Relaxed structures: P4/mmm CoPt(100) on Im-3 CoSb3(110)

6 cells of CoPt(100) on 1 of CoSb3(110), with [01-2] along [1-1-1]; the film is strained by −0.8% and −2.5% in the plane and +1.8% along its normal. The learned potential PET-MAD placed the film on the substrate, for up to three pairs of terminations. DFT then relaxed up to 6 Å on each side of the interface, with the rest of the substrate held and the rest of the film rigid, and the same atoms of each slab alone.

The interface (46 Co, 30 Pt and 48 Sb atoms), relaxed in r2SCAN+rVV10:
124
Lattice="7.811 0 0 -2.6037 7.3643 0 0 0 51.2" pbc="T T F"
Co 3.855 0.066 6.659
Sb 2.55 1.949 7.381
Sb 4.385 4.216 7.437
Sb 0.074 5.483 7.442
Sb 5.278 0.052 8.563
Sb 6.793 2.501 8.555
Co 1.281 1.845 9.548
Sb -1.632 6.685 9.458
Sb 1.728 4.322 9.602
Co 3.938 5.501 9.565
Sb 3.483 1.268 10.621
Sb 5.135 3.628 10.678
Sb 0.049 5.488 11.641
Sb 0.03 1.807 11.73
Sb 3.524 6.73 11.75
Co 3.905 0 12.764
Co -1.302 3.682 12.764
Sb 1.694 0.64 13.778
Sb 5.169 5.554 13.778
Sb 5.169 1.868 13.878
Sb 0.039 3.74 14.892
Sb 1.694 6.081 14.892
Sb 3.513 3.039 15.906
Sb 6.902 0.643 16
Co 1.302 1.841 15.953
Co 3.905 5.523 15.953
Sb -1.694 4.965 17.014
Sb -0.039 7.306 17.014
Sb 5.246 1.814 18.028
Sb 0.91 3.042 18.128
Sb 2.642 5.493 18.128
Co 3.905 0 19.142
Co -1.302 3.682 19.142
Sb 2.565 1.872 20.156
Sb 4.298 4.322 20.156
Sb -0.039 5.551 20.256
Sb 5.246 0.058 21.27
Sb 6.902 2.399 21.27
Co 1.302 1.841 22.331
Co 3.905 5.523 22.331
Sb -1.694 6.721 22.283
Sb 1.694 4.325 22.378
Sb 3.513 1.283 23.392
Sb 5.169 3.624 23.392
Sb 0.039 5.496 24.406
Sb 0.039 1.811 24.506
Sb 3.513 6.724 24.506
Co 3.905 0 25.52
Co -1.302 3.682 25.52
Sb 1.683 0.615 26.524
Sb 5.183 5.577 26.511
Sb 5.105 1.911 26.612
Sb 0.077 3.691 27.591
Sb 1.704 6.071 27.66
Sb 3.389 3.121 28.576
Sb 6.856 0.688 28.705
Co 1.286 1.797 28.703
Co 3.936 5.553 28.662
Sb 6.07 4.714 29.732
Sb 0.034 7.316 29.812
Sb 5.016 1.856 30.83
Sb 0.927 2.827 30.995
Sb 3.403 5.964 31.061
Co 0.048 5.322 31.304
Co 6.427 3.487 32.205
Co 7.306 0.887 32.296
Co 1.224 7.128 32.252
Co 5.661 5.856 32.366
Co 2.971 2.178 32.51
Co 2.062 4.542 32.547
Pt 1.651 0.323 33.619
Pt 4.312 4.05 33.649
Pt 5.193 1.612 33.703
Pt 0.684 2.737 33.749
Pt 3.374 6.485 33.731
Pt -0.074 5.246 33.78
Co 1.211 7.124 35.033
Co 7.298 0.916 35.106
Co 2.953 2.179 35.053
Co 6.419 3.428 35.105
Co 2.091 4.608 35.065
Co 5.56 5.868 35.09
Pt 1.658 0.334 36.385
Pt 5.113 1.56 36.399
Pt 0.793 2.785 36.414
Pt 4.25 4.014 36.387
Pt -0.07 5.248 36.438
Pt 3.376 6.465 36.408
Co 7.295 0.947 37.728
Co 2.956 2.175 37.728
Co 6.427 3.402 37.728
Co 2.088 4.63 37.728
Co 5.559 5.857 37.728
Co 1.22 7.084 37.728
Pt 1.654 0.334 39.089
Pt 5.125 1.561 39.089
Pt 0.786 2.788 39.089
Pt 4.257 4.016 39.089
Pt -0.082 5.243 39.089
Pt 3.389 6.471 39.089
Co 7.295 0.947 40.449
Co 2.956 2.175 40.449
Co 6.427 3.402 40.449
Co 2.088 4.63 40.449
Co 5.559 5.857 40.449
Co 1.22 7.084 40.449
Pt 1.654 0.334 41.81
Pt 5.125 1.561 41.81
Pt 0.786 2.788 41.81
Pt 4.257 4.016 41.81
Pt -0.082 5.243 41.81
Pt 3.389 6.471 41.81
Co 7.295 0.947 43.17
Co 2.956 2.175 43.17
Co 6.427 3.402 43.17
Co 2.088 4.63 43.17
Co 5.559 5.857 43.17
Co 1.22 7.084 43.17
Pt 1.654 0.334 44.531
Pt 5.125 1.561 44.531
Pt 0.786 2.788 44.531
Pt 4.257 4.016 44.531
Pt -0.082 5.243 44.531
Pt 3.389 6.471 44.531

The strained slab of P4/mmm CoPt(100) alone (30 Co and 30 Pt atoms), relaxed in r2SCAN+rVV10:
60
Lattice="7.811 0 0 -2.6037 7.3643 0 0 0 25.6" pbc="T T F"
Co 7.306 0.924 6.958
Co 2.966 2.151 6.958
Co 6.438 3.379 6.958
Co 2.098 4.606 6.958
Co 5.57 5.833 6.958
Co 1.231 7.061 6.958
Pt 1.669 0.302 8.055
Pt 5.14 1.529 8.055
Pt 0.801 2.756 8.055
Pt 4.272 3.984 8.055
Pt -0.067 5.211 8.055
Pt 3.405 6.439 8.055
Co 7.303 0.925 9.487
Co 2.963 2.153 9.487
Co 6.435 3.38 9.487
Co 2.096 4.608 9.487
Co 5.567 5.835 9.487
Co 1.228 7.062 9.487
Pt 1.66 0.316 10.802
Pt 5.132 1.543 10.802
Pt 0.792 2.771 10.802
Pt 4.264 3.998 10.802
Pt -0.076 5.226 10.802
Pt 3.396 6.453 10.802
Co 7.301 0.931 12.12
Co 2.962 2.158 12.12
Co 6.433 3.386 12.12
Co 2.094 4.613 12.12
Co 5.566 5.84 12.12
Co 1.226 7.068 12.12
Pt 1.66 0.317 13.48
Pt 5.132 1.544 13.48
Pt 0.792 2.772 13.48
Pt 4.264 3.999 13.48
Pt -0.076 5.227 13.48
Pt 3.396 6.454 13.48
Co 7.301 0.931 14.841
Co 2.962 2.158 14.841
Co 6.433 3.386 14.841
Co 2.094 4.613 14.841
Co 5.566 5.84 14.841
Co 1.226 7.068 14.841
Pt 1.66 0.317 16.201
Pt 5.132 1.544 16.201
Pt 0.792 2.772 16.201
Pt 4.264 3.999 16.201
Pt -0.076 5.227 16.201
Pt 3.396 6.454 16.201
Co 7.301 0.931 17.562
Co 2.962 2.158 17.562
Co 6.433 3.386 17.562
Co 2.094 4.613 17.562
Co 5.566 5.84 17.562
Co 1.226 7.068 17.562
Pt 1.66 0.317 18.922
Pt 5.132 1.544 18.922
Pt 0.792 2.772 18.922
Pt 4.264 3.999 18.922
Pt -0.076 5.227 18.922
Pt 3.396 6.454 18.922

The interface (46 Co, 30 Pt and 48 Sb atoms), relaxed in r2SCAN+rVV10:
124
Lattice="7.811 0 0 -2.6037 7.3643 0 0 0 51.2" pbc="T T F"
Co 3.855 0.066 6.554
Sb 2.55 1.949 7.277
Sb 4.385 4.216 7.333
Sb 0.074 5.483 7.337
Sb 6.793 2.501 8.45
Sb 5.278 0.052 8.458
Co 1.281 1.845 9.444
Sb -1.632 6.685 9.353
Sb 1.728 4.322 9.498
Co 3.938 5.501 9.46
Sb 3.483 1.268 10.516
Sb 5.135 3.628 10.573
Sb 0.049 5.488 11.536
Sb 0.03 1.807 11.626
Sb 3.524 6.73 11.645
Co 3.905 0 12.66
Co -1.302 3.682 12.66
Sb 1.694 0.64 13.673
Sb 5.169 5.554 13.673
Sb 5.169 1.868 13.774
Sb 0.039 3.74 14.787
Sb 1.694 6.081 14.787
Co 1.302 1.841 15.848
Sb 3.513 3.039 15.801
Co 3.905 5.523 15.848
Sb 6.902 0.643 15.896
Sb -1.694 4.965 16.91
Sb -0.039 7.306 16.91
Sb 5.246 1.814 17.923
Sb 0.91 3.042 18.023
Sb 2.642 5.493 18.023
Co 3.905 0 19.037
Co -1.302 3.682 19.037
Sb 2.565 1.872 20.051
Sb 4.298 4.322 20.051
Sb -0.039 5.551 20.151
Sb 5.246 0.058 21.165
Sb 6.902 2.399 21.165
Co 1.302 1.841 22.226
Co 3.905 5.523 22.226
Sb -1.694 6.721 22.179
Sb 1.694 4.325 22.273
Sb 3.513 1.283 23.287
Sb 5.169 3.624 23.287
Sb 0.039 5.496 24.301
Sb 0.039 1.811 24.401
Sb 3.513 6.724 24.401
Co 3.905 0 25.415
Co -1.302 3.682 25.415
Sb 1.685 0.604 26.414
Sb 5.196 5.579 26.39
Sb 5.097 1.917 26.515
Sb 0.115 3.665 27.48
Sb 1.739 6.046 27.526
Sb 3.39 3.109 28.494
Co 3.96 5.553 28.539
Sb 6.832 0.698 28.592
Co 1.292 1.764 28.6
Sb -1.677 4.766 29.547
Sb 0.072 7.224 29.658
Sb 5.036 1.899 30.737
Sb 3.537 5.896 30.942
Sb 0.967 2.43 31.009
Co -0.058 5.304 31.35
Pt 1.511 7.102 32.165
Pt 7.158 0.721 32.352
Pt 6.547 3.288 32.398
Pt 2.058 4.486 32.513
Pt 3.041 2.071 32.552
Pt 5.564 5.69 32.55
Co 1.698 0.179 33.767
Co 5.186 1.443 33.947
Co 0.826 2.602 33.913
Co 4.326 3.866 33.9
Co -0.039 5.136 33.865
Co 3.417 6.31 33.948
Pt 1.244 6.936 35.094
Pt 7.36 0.799 35.172
Pt 3 2.022 35.219
Pt 6.499 3.266 35.169
Pt 2.119 4.477 35.212
Pt 5.642 5.726 35.219
Co 5.182 1.398 36.518
Co 3.437 6.321 36.543
Co 1.718 0.183 36.564
Co 0.837 2.625 36.564
Co 4.313 3.871 36.551
Co -0.027 5.099 36.581
Pt 7.349 0.794 37.871
Pt 3.009 2.021 37.871
Pt 6.481 3.249 37.871
Pt 2.142 4.476 37.871
Pt 5.613 5.703 37.871
Pt 1.274 6.931 37.871
Co 1.708 0.18 39.232
Co 5.179 1.408 39.232
Co 0.84 2.635 39.232
Co 4.311 3.862 39.232
Co -0.028 5.09 39.232
Co 3.443 6.317 39.232
Pt 7.349 0.794 40.592
Pt 3.009 2.021 40.592
Pt 6.481 3.249 40.592
Pt 2.142 4.476 40.592
Pt 5.613 5.703 40.592
Pt 1.274 6.931 40.592
Co 1.708 0.18 41.953
Co 5.179 1.408 41.953
Co 0.84 2.635 41.953
Co 4.311 3.862 41.953
Co -0.028 5.09 41.953
Co 3.443 6.317 41.953
Pt 7.349 0.794 43.313
Pt 3.009 2.021 43.313
Pt 6.481 3.249 43.313
Pt 2.142 4.476 43.313
Pt 5.613 5.703 43.313
Pt 1.274 6.931 43.313
Co 1.708 0.18 44.673
Co 5.179 1.408 44.673
Co 0.84 2.635 44.673
Co 4.311 3.862 44.673
Co -0.028 5.09 44.673
Co 3.443 6.317 44.673

The strained slab of P4/mmm CoPt(100) alone (30 Co and 30 Pt atoms), relaxed in r2SCAN+rVV10:
60
Lattice="7.811 0 0 -2.6037 7.3643 0 0 0 25.6" pbc="T T F"
Pt 7.367 0.766 6.79
Pt 3.028 1.993 6.79
Pt 6.499 3.221 6.79
Pt 2.16 4.448 6.79
Pt 5.631 5.676 6.79
Pt 1.292 6.903 6.79
Co 1.726 0.152 8.086
Co 5.197 1.38 8.086
Co 0.858 2.607 8.086
Co 4.329 3.834 8.086
Co -0.01 5.062 8.086
Co 3.462 6.289 8.086
Pt 7.367 0.766 9.455
Pt 3.028 1.993 9.455
Pt 6.499 3.22 9.455
Pt 2.16 4.448 9.455
Pt 5.631 5.675 9.455
Pt 1.292 6.903 9.455
Co 1.725 0.152 10.812
Co 5.197 1.38 10.812
Co 0.858 2.607 10.812
Co 4.329 3.834 10.812
Co -0.01 5.062 10.812
Co 3.461 6.289 10.812
Pt 7.367 0.766 12.12
Pt 3.027 1.993 12.12
Pt 6.499 3.221 12.12
Pt 2.159 4.448 12.12
Pt 5.631 5.675 12.12
Pt 1.292 6.903 12.12
Co 1.726 0.152 13.48
Co 5.197 1.38 13.48
Co 0.858 2.607 13.48
Co 4.329 3.834 13.48
Co -0.01 5.062 13.48
Co 3.461 6.289 13.48
Pt 7.367 0.766 14.841
Pt 3.027 1.993 14.841
Pt 6.499 3.221 14.841
Pt 2.159 4.448 14.841
Pt 5.631 5.675 14.841
Pt 1.292 6.903 14.841
Co 1.726 0.152 16.201
Co 5.197 1.38 16.201
Co 0.858 2.607 16.201
Co 4.329 3.834 16.201
Co -0.01 5.062 16.201
Co 3.461 6.289 16.201
Pt 7.367 0.766 17.562
Pt 3.027 1.993 17.562
Pt 6.499 3.221 17.562
Pt 2.159 4.448 17.562
Pt 5.631 5.675 17.562
Pt 1.292 6.903 17.562
Co 1.726 0.152 18.922
Co 5.197 1.38 18.922
Co 0.858 2.607 18.922
Co 4.329 3.834 18.922
Co -0.01 5.062 18.922
Co 3.461 6.289 18.922

The interface (46 Co, 30 Pt and 48 Sb atoms), relaxed in r2SCAN+rVV10:
124
Lattice="7.811 0 0 -2.6037 7.3643 0 0 0 51.2" pbc="T T F"
Co 3.841 5.29 6.659
Sb 1.929 3.842 6.8
Sb 3.52 1.29 7.497
Sb 5.198 3.575 7.591
Sb 0 1.815 8.53
Sb 3.469 6.766 8.529
Sb 0.364 5.242 8.719
Co 1.286 7.354 9.639
Co -1.289 3.678 9.686
Sb 1.655 0.65 10.595
Sb 5.154 5.577 10.614
Sb 5.184 1.85 10.732
Sb 0.037 3.739 11.794
Sb 1.691 6.09 11.784
Co 1.302 1.841 12.816
Sb 3.513 3.039 12.769
Co 3.905 5.523 12.816
Sb 6.902 0.643 12.864
Sb -1.694 4.965 13.877
Sb -0.039 7.306 13.877
Sb 5.246 1.814 14.891
Sb 0.91 3.042 14.991
Sb 2.642 5.493 14.991
Co 3.905 0 16.005
Co -1.302 3.682 16.005
Sb 2.565 1.872 17.019
Sb 4.298 4.322 17.019
Sb -0.039 5.551 17.119
Sb 5.246 0.058 18.133
Sb 6.902 2.399 18.133
Sb -1.694 6.721 19.147
Co 1.302 1.841 19.194
Sb 1.694 4.325 19.241
Co 3.905 5.523 19.194
Sb 3.513 1.283 20.255
Sb 5.169 3.624 20.255
Sb 0.039 5.496 21.269
Sb 0.039 1.811 21.369
Sb 3.513 6.724 21.369
Co 3.905 0 22.383
Co -1.302 3.682 22.383
Sb 1.694 0.64 23.397
Sb 5.169 5.554 23.397
Sb 5.169 1.868 23.497
Sb 0.039 3.74 24.511
Sb 1.694 6.081 24.511
Sb 3.513 3.039 25.524
Sb 6.902 0.643 25.619
Co 1.302 1.841 25.572
Co 3.905 5.523 25.572
Sb -1.679 4.971 26.626
Sb -0.043 7.326 26.651
Sb 5.263 1.812 27.642
Sb 2.535 5.481 27.622
Sb 0.907 2.947 27.861
Co 6.498 3.695 28.724
Co 1.35 7.36 28.75
Sb 4.218 4.464 29.607
Sb 0.084 5.477 29.859
Sb 2.847 1.911 30.041
Sb -2.119 7.146 30.898
Sb 2.649 7.07 30.953
Sb 6.046 2.931 31.103
Co 0.719 3.22 31.063
Co 4.431 5.067 32.187
Co 1.777 5.031 32.275
Co -0.669 5.104 32.341
Co 1.834 1.519 32.405
Co 4.348 1.503 32.449
Co 7.157 1.371 32.606
Pt 0.548 6.964 33.646
Pt 0.552 3.298 33.724
Pt 5.749 3.34 33.735
Pt 3.139 3.369 33.679
Pt -2.049 6.825 33.69
Pt 3.137 6.883 33.693
Co 1.861 1.425 35.019
Co 4.474 1.442 35.038
Co 7.061 1.419 35.059
Co -0.697 5.12 35.111
Co 1.831 5.119 35.107
Co 4.452 5.108 35.128
Pt 0.563 3.247 36.409
Pt 3.165 3.247 36.388
Pt 5.773 3.267 36.403
Pt -2.038 6.961 36.382
Pt 0.564 6.981 36.38
Pt 3.166 6.959 36.387
Co 1.868 1.427 37.722
Co 4.472 1.427 37.722
Co 7.076 1.427 37.722
Co -0.735 5.109 37.722
Co 1.868 5.109 37.722
Co 4.472 5.109 37.722
Pt 0.566 3.268 39.082
Pt 3.17 3.268 39.082
Pt 5.774 3.268 39.082
Pt -2.037 6.951 39.082
Pt 0.566 6.951 39.082
Pt 3.17 6.951 39.082
Co 1.868 1.427 40.443
Co 4.472 1.427 40.443
Co 7.076 1.427 40.443
Co -0.735 5.109 40.443
Co 1.868 5.109 40.443
Co 4.472 5.109 40.443
Pt 0.566 3.268 41.803
Pt 3.17 3.268 41.803
Pt 5.774 3.268 41.803
Pt -2.037 6.951 41.803
Pt 0.566 6.951 41.803
Pt 3.17 6.951 41.803
Co 1.868 1.427 43.164
Co 4.472 1.427 43.164
Co 7.076 1.427 43.164
Co -0.735 5.109 43.164
Co 1.868 5.109 43.164
Co 4.472 5.109 43.164
Pt 0.566 3.268 44.524
Pt 3.17 3.268 44.524
Pt 5.774 3.268 44.524
Pt -2.037 6.951 44.524
Pt 0.566 6.951 44.524
Pt 3.17 6.951 44.524
